Relaxed structures from a DFT study of Co(CH3CH(CH2)NC(CH3)NCH(CH3)CH3) adsorbed on Co(0001)

They can include metastable forms and reference structures, such as a clean host or a free molecule. Learned potentials proposed many of the starting structures, and made any amorphous part.

A slab (C8Co101H16N2, net moment 165.7 μB), relaxed in rev-vdW-DF2 with the first 50 atoms held:
127
Lattice="12.3913 0 0 -6.1956 10.7311 0 0 0 25" pbc="T T F"
Co 0 1.431 6
Co 2.478 1.431 6
Co 4.956 1.431 6
Co 7.435 1.431 6
Co 9.913 1.431 6
Co -1.239 3.577 6
Co 1.239 3.577 6
Co 3.717 3.577 6
Co 6.196 3.577 6
Co 8.674 3.577 6
Co -2.478 5.723 6
Co 0 5.723 6
Co 2.478 5.723 6
Co 4.957 5.723 6
Co 7.435 5.723 6
Co -3.717 7.87 6
Co -1.239 7.87 6
Co 1.239 7.87 6
Co 3.717 7.87 6
Co 6.196 7.87 6
Co -4.957 10.016 6
Co -2.478 10.016 6
Co 0 10.016 6
Co 2.478 10.016 6
Co 4.957 10.016 6
Co 1.239 0.715 8.001
Co 3.717 0.715 8.001
Co 6.196 0.715 8.001
Co 8.674 0.715 8.001
Co 11.152 0.715 8.001
Co 0 2.862 8.001
Co 2.478 2.862 8.001
Co 4.957 2.862 8.001
Co 7.435 2.862 8.001
Co 9.913 2.862 8.001
Co -1.239 5.008 8.001
Co 1.239 5.008 8.001
Co 3.717 5.008 8.001
Co 6.196 5.008 8.001
Co 8.674 5.008 8.001
Co -2.478 7.154 8.001
Co 0 7.154 8.001
Co 2.478 7.154 8.001
Co 4.957 7.154 8.001
Co 7.435 7.154 8.001
Co -3.717 9.3 8.001
Co -1.239 9.3 8.001
Co 1.239 9.3 8.001
Co 3.717 9.3 8.001
Co 6.196 9.3 8.001
Co 0.005 1.422 10.017
Co 2.481 1.429 10.029
Co 4.956 1.431 10.036
Co 7.439 1.429 10.042
Co 1.259 3.567 10.033
Co 6.202 3.583 10.03
Co 8.687 3.572 10.05
Co -2.485 5.722 10.029
Co -0.02 5.727 10.031
Co 7.416 5.725 10.038
Co -3.72 7.865 10.044
Co -1.238 7.868 10.049
Co 1.219 7.869 10.019
Co 3.74 7.877 9.996
Co 6.194 7.861 10.047
Co -4.956 10.001 10.037
Co -2.478 10.008 10.04
Co 0.001 10.017 10.046
Co 2.48 10.016 10.041
Co 4.959 10.02 10.038
Co 9.916 1.444 10.055
Co -1.228 3.577 10.07
Co 3.713 3.599 10.076
Co 2.473 5.706 10.075
Co 4.918 5.713 10.083
Co 2.513 7.264 11.91
Co 1.253 0.676 11.955
Co 3.733 0.699 11.971
Co 6.206 0.709 11.982
Co 8.683 0.722 11.985
Co 11.172 0.717 11.97
Co 0.07 2.805 11.991
Co 2.55 2.8 12.05
Co 4.986 2.845 11.961
Co 7.441 2.858 11.965
Co -1.333 5.025 12.027
Co 1.087 5.006 12.011
Co 6.17 5.005 11.979
Co 8.622 5.031 11.955
Co -2.476 7.163 11.973
Co 0.018 7.166 12.026
Co 4.947 7.16 11.992
Co 7.421 7.159 11.989
Co -3.711 9.291 11.988
Co -1.233 9.295 11.992
Co 1.24 9.311 12
Co 3.73 9.328 11.979
Co 6.194 9.297 11.985
Co 9.945 2.879 12.056
Co 3.671 4.99 12.238
N 0.776 3.765 13.527
Co 2.061 6.154 13.726
C -1.675 4.107 13.823
H 10.14 3.136 13.94
C 2.093 3.351 13.952
N 2.995 4.472 14.123
H 5.889 4.112 14.397
H -2.305 4.831 14.369
C -0.316 3.933 14.536
H 1.409 1.445 14.66
H 4.978 2.612 14.688
H 4.897 6.356 14.812
H 0.007 6.045 14.938
H 3.113 1.753 15.032
C 2.124 2.222 14.965
H -0.348 2.997 15.126
C 5.193 3.613 15.095
C 3.935 4.459 15.283
C -0.018 5.085 15.494
C 4.317 5.897 15.629
H 3.425 6.526 15.814
H 1.839 2.571 15.976
H 0.937 4.938 16.023
H 5.714 3.485 16.058
H 3.366 4.046 16.136
H -0.81 5.17 16.255
H 4.931 5.919 16.542

A slab (C8Co101H16N2, net moment 166.7 μB), relaxed in rev-vdW-DF2 with the first 50 atoms held:
127
Lattice="12.3913 0 0 -6.1956 10.7311 0 0 0 25" pbc="T T F"
Co 0 1.431 6
Co 2.478 1.431 6
Co 4.956 1.431 6
Co 7.435 1.431 6
Co 9.913 1.431 6
Co -1.239 3.577 6
Co 1.239 3.577 6
Co 3.717 3.577 6
Co 6.196 3.577 6
Co 8.674 3.577 6
Co -2.478 5.723 6
Co 0 5.723 6
Co 2.478 5.723 6
Co 4.957 5.723 6
Co 7.435 5.723 6
Co -3.717 7.87 6
Co -1.239 7.87 6
Co 1.239 7.87 6
Co 3.717 7.87 6
Co 6.196 7.87 6
Co -4.957 10.016 6
Co -2.478 10.016 6
Co 0 10.016 6
Co 2.478 10.016 6
Co 4.957 10.016 6
Co 1.239 0.715 8.001
Co 3.717 0.715 8.001
Co 6.196 0.715 8.001
Co 8.674 0.715 8.001
Co 11.152 0.715 8.001
Co 0 2.862 8.001
Co 2.478 2.862 8.001
Co 4.957 2.862 8.001
Co 7.435 2.862 8.001
Co 9.913 2.862 8.001
Co -1.239 5.008 8.001
Co 1.239 5.008 8.001
Co 3.717 5.008 8.001
Co 6.196 5.008 8.001
Co 8.674 5.008 8.001
Co -2.478 7.154 8.001
Co 0 7.154 8.001
Co 2.478 7.154 8.001
Co 4.957 7.154 8.001
Co 7.435 7.154 8.001
Co -3.717 9.3 8.001
Co -1.239 9.3 8.001
Co 1.239 9.3 8.001
Co 3.717 9.3 8.001
Co 6.196 9.3 8.001
Co -0.001 1.431 10.04
Co 2.476 1.427 10.038
Co 4.957 1.433 10.042
Co 7.434 1.418 10.046
Co 9.915 1.449 10.036
Co 3.707 3.579 10.038
Co 6.174 3.586 9.994
Co -2.493 5.72 10.043
Co -0.001 5.724 10.038
Co 4.954 5.729 10.039
Co -3.72 7.871 10.041
Co -1.241 7.873 10.032
Co 1.242 7.87 10.045
Co 3.72 7.863 10.045
Co 6.199 7.864 10.046
Co -4.958 10.014 10.044
Co -2.477 10.017 10.042
Co 0.005 10.011 10.045
Co 2.478 9.997 10.016
Co 4.956 10.014 10.039
Co -1.262 3.559 10.081
Co 1.227 3.579 10.055
Co 8.695 3.58 10.069
Co 2.47 5.722 10.056
Co 7.455 5.71 10.065
Co 7.366 2.912 11.91
Co 1.241 0.712 11.977
Co 3.71 0.71 11.984
Co 6.168 0.689 12.037
Co 8.731 0.652 11.963
Co 11.156 0.71 11.973
Co -0.018 2.847 12.005
Co 2.492 2.851 11.965
Co 4.941 2.858 11.975
Co -1.187 5.027 11.958
Co 1.23 5.03 12.018
Co 3.715 5.011 11.975
Co 6.195 5.025 11.964
Co 7.447 7.149 11.992
Co -2.47 7.17 11.964
Co 0 7.198 11.968
Co 2.481 7.167 11.988
Co 4.961 7.153 11.989
Co -3.717 9.3 11.986
Co -1.246 9.307 11.986
Co 1.243 9.315 12.008
Co 3.729 9.29 11.98
Co 6.198 9.297 11.986
Co 8.735 5.007 12.113
Co 9.812 2.821 12.213
C -0.267 4.198 13.62
Co 7.604 1.57 13.669
H 0.034 3.102 13.791
N 9.614 3.989 13.866
H 0.586 4.747 14.086
C -1.493 4.411 14.533
H 4.901 3.072 14.557
C 8.543 4.067 14.755
H -1.533 5.486 14.784
N 7.713 3.054 14.904
H 5.506 4.714 14.857
H -3.399 6.143 15.151
C 5.335 3.734 15.327
H 7.328 5.674 15.516
H 6.017 1.051 15.567
H -1.279 2.515 15.567
C 8.373 5.338 15.561
C -1.279 3.589 15.816
C 6.614 3.12 15.896
H 4.587 3.858 16.125
H -0.308 3.845 16.264
C 6.356 1.699 16.398
H -2.056 3.767 16.572
H 8.631 5.198 16.623
H 7.263 1.258 16.837
H 6.953 3.73 16.751
H 5.56 1.697 17.156

A slab (C8Co101H16N2, net moment 166.6 μB), relaxed in rev-vdW-DF2 with the first 50 atoms held:
127
Lattice="12.3913 0 0 -6.1956 10.7311 0 0 0 25" pbc="T T F"
Co 0 1.431 6
Co 2.478 1.431 6
Co 4.956 1.431 6
Co 7.435 1.431 6
Co 9.913 1.431 6
Co -1.239 3.577 6
Co 1.239 3.577 6
Co 3.717 3.577 6
Co 6.196 3.577 6
Co 8.674 3.577 6
Co -2.478 5.723 6
Co 0 5.723 6
Co 2.478 5.723 6
Co 4.957 5.723 6
Co 7.435 5.723 6
Co -3.717 7.87 6
Co -1.239 7.87 6
Co 1.239 7.87 6
Co 3.717 7.87 6
Co 6.196 7.87 6
Co -4.957 10.016 6
Co -2.478 10.016 6
Co 0 10.016 6
Co 2.478 10.016 6
Co 4.957 10.016 6
Co 1.239 0.715 8.001
Co 3.717 0.715 8.001
Co 6.196 0.715 8.001
Co 8.674 0.715 8.001
Co 11.152 0.715 8.001
Co 0 2.862 8.001
Co 2.478 2.862 8.001
Co 4.957 2.862 8.001
Co 7.435 2.862 8.001
Co 9.913 2.862 8.001
Co -1.239 5.008 8.001
Co 1.239 5.008 8.001
Co 3.717 5.008 8.001
Co 6.196 5.008 8.001
Co 8.674 5.008 8.001
Co -2.478 7.154 8.001
Co 0 7.154 8.001
Co 2.478 7.154 8.001
Co 4.957 7.154 8.001
Co 7.435 7.154 8.001
Co -3.717 9.3 8.001
Co -1.239 9.3 8.001
Co 1.239 9.3 8.001
Co 3.717 9.3 8.001
Co 6.196 9.3 8.001
Co -0.003 1.435 10.039
Co 4.954 1.425 10.024
Co 7.43 1.424 10.031
Co 9.908 1.43 10.041
Co -1.242 3.577 10.042
Co 1.242 3.576 10.047
Co 6.195 3.593 10.047
Co 8.668 3.566 10.02
Co -0.002 5.718 10.043
Co -3.703 7.863 10.027
Co 1.227 7.86 10.045
Co 3.703 7.867 10.036
Co 6.18 7.876 9.991
Co -4.955 10.018 10.03
Co -0.007 10 10.042
Co 2.469 10.013 10.043
Co 4.949 10.022 10.037
Co 2.482 1.437 10.053
Co 3.713 3.601 10.063
Co -2.487 5.727 10.054
Co 2.49 5.716 10.054
Co 4.969 5.712 10.093
Co 7.419 5.707 10.069
Co -1.252 7.86 10.061
Co -2.48 10.02 10.05
Co 4.933 2.787 11.94
Co 7.399 7.243 11.932
Co 1.223 0.71 11.968
Co 3.733 0.7 12.005
Co 6.214 0.685 11.958
Co 8.675 0.711 11.982
Co 11.146 0.726 11.985
Co 7.439 2.841 11.96
Co -0.002 2.865 11.98
Co 2.48 2.876 12.012
Co 9.917 2.854 11.982
Co -1.242 5.004 11.989
Co 1.241 5.022 11.979
Co 8.693 4.952 12.011
Co -0.019 7.145 11.995
Co 2.466 7.165 11.984
Co 4.952 7.225 11.951
Co -3.717 9.311 11.974
Co -1.249 9.273 11.993
Co 1.232 9.289 11.99
Co 3.704 9.315 11.979
Co 6.187 9.338 11.961
Co 3.748 5.074 12.111
Co -2.528 7.125 12.064
Co 6.161 4.937 12.19
C 3.823 2.477 13.656
Co 7.7 6.061 13.732
H 2.72 2.751 13.807
N 4.902 4.768 13.803
H 3.885 1.474 14.134
H 6.562 2.525 14.372
C 4.605 3.48 14.531
H 6.741 9.082 14.608
C 5.022 5.794 14.758
N 6.185 6.364 14.942
H 5.018 8.861 14.974
C 5.866 2.878 15.152
H 2.92 5.629 15.185
H 3.935 3.741 15.375
C 6.029 8.811 15.405
H 3.6 7.237 15.483
C 3.8 6.159 15.567
H -3.887 7.572 15.639
H 5.6 2.02 15.789
H 6.394 3.62 15.77
C 6.357 7.425 15.962
H 6.102 9.566 16.203
C 7.799 7.361 16.464
H 3.93 5.929 16.637
H 5.683 7.21 16.809
H 8.036 6.372 16.883
H -4.421 8.12 17.241

A slab (C8Co101H16N2, net moment 166.6 μB), relaxed in rev-vdW-DF2 with the first 50 atoms held:
127
Lattice="12.3913 0 0 -6.1956 10.7311 0 0 0 25" pbc="T T F"
Co 0 1.431 6
Co 2.478 1.431 6
Co 4.956 1.431 6
Co 7.435 1.431 6
Co 9.913 1.431 6
Co -1.239 3.577 6
Co 1.239 3.577 6
Co 3.717 3.577 6
Co 6.196 3.577 6
Co 8.674 3.577 6
Co -2.478 5.723 6
Co 0 5.723 6
Co 2.478 5.723 6
Co 4.957 5.723 6
Co 7.435 5.723 6
Co -3.717 7.87 6
Co -1.239 7.87 6
Co 1.239 7.87 6
Co 3.717 7.87 6
Co 6.196 7.87 6
Co -4.957 10.016 6
Co -2.478 10.016 6
Co 0 10.016 6
Co 2.478 10.016 6
Co 4.957 10.016 6
Co 1.239 0.715 8.001
Co 3.717 0.715 8.001
Co 6.196 0.715 8.001
Co 8.674 0.715 8.001
Co 11.152 0.715 8.001
Co 0 2.862 8.001
Co 2.478 2.862 8.001
Co 4.957 2.862 8.001
Co 7.435 2.862 8.001
Co 9.913 2.862 8.001
Co -1.239 5.008 8.001
Co 1.239 5.008 8.001
Co 3.717 5.008 8.001
Co 6.196 5.008 8.001
Co 8.674 5.008 8.001
Co -2.478 7.154 8.001
Co 0 7.154 8.001
Co 2.478 7.154 8.001
Co 4.957 7.154 8.001
Co 7.435 7.154 8.001
Co -3.717 9.3 8.001
Co -1.239 9.3 8.001
Co 1.239 9.3 8.001
Co 3.717 9.3 8.001
Co 6.196 9.3 8.001
Co -0.002 1.435 10.04
Co 4.955 1.427 10.024
Co 7.431 1.425 10.031
Co 9.909 1.43 10.041
Co -1.241 3.577 10.042
Co 1.243 3.577 10.048
Co 6.195 3.594 10.048
Co 8.669 3.565 10.018
Co -0.001 5.718 10.043
Co -3.703 7.864 10.028
Co 1.227 7.861 10.045
Co 3.703 7.868 10.036
Co 6.181 7.877 9.99
Co -4.954 10.019 10.03
Co -2.48 10.02 10.05
Co -0.007 10.001 10.042
Co 2.469 10.013 10.043
Co 4.949 10.023 10.037
Co 2.482 1.439 10.053
Co 3.714 3.601 10.065
Co -2.486 5.727 10.053
Co 2.491 5.716 10.055
Co 4.97 5.713 10.093
Co 7.42 5.707 10.068
Co -1.252 7.86 10.062
Co 4.935 2.788 11.944
Co 4.953 7.227 11.95
Co 7.399 7.244 11.93
Co 1.225 0.711 11.969
Co 3.733 0.699 12.002
Co 6.214 0.686 11.958
Co 8.676 0.711 11.982
Co 11.146 0.726 11.985
Co 7.439 2.841 11.96
Co -0.001 2.866 11.98
Co 2.483 2.879 12.015
Co 9.918 2.854 11.982
Co 8.696 4.95 12.007
Co -1.241 5.005 11.989
Co 1.243 5.023 11.979
Co -0.019 7.145 11.995
Co 2.466 7.167 11.984
Co -3.716 9.311 11.975
Co -1.249 9.273 11.993
Co 1.232 9.289 11.99
Co 3.705 9.316 11.98
Co 6.188 9.34 11.961
Co 3.752 5.079 12.112
Co -2.528 7.124 12.066
Co 6.166 4.94 12.19
C 3.833 2.496 13.664
Co 7.722 6.066 13.729
H 2.728 2.765 13.812
N 4.912 4.788 13.804
H 3.899 1.495 14.143
H 6.566 2.545 14.385
C 4.611 3.504 14.537
H 6.792 9.088 14.608
C 5.042 5.817 14.757
N 6.211 6.376 14.94
H 5.069 8.886 14.981
C 5.87 2.903 15.163
H 2.938 5.673 15.185
H 3.939 3.77 15.378
C 6.08 8.824 15.408
H 3.635 7.275 15.48
C 3.824 6.195 15.566
H -3.847 7.559 15.632
H 5.601 2.049 15.803
H 6.399 3.646 15.779
C 6.395 7.434 15.961
H 6.166 9.577 16.206
C 7.838 7.355 16.459
H 3.953 5.965 16.636
H 5.721 7.224 16.809
H 8.066 6.363 16.876
H -4.372 8.111 17.236
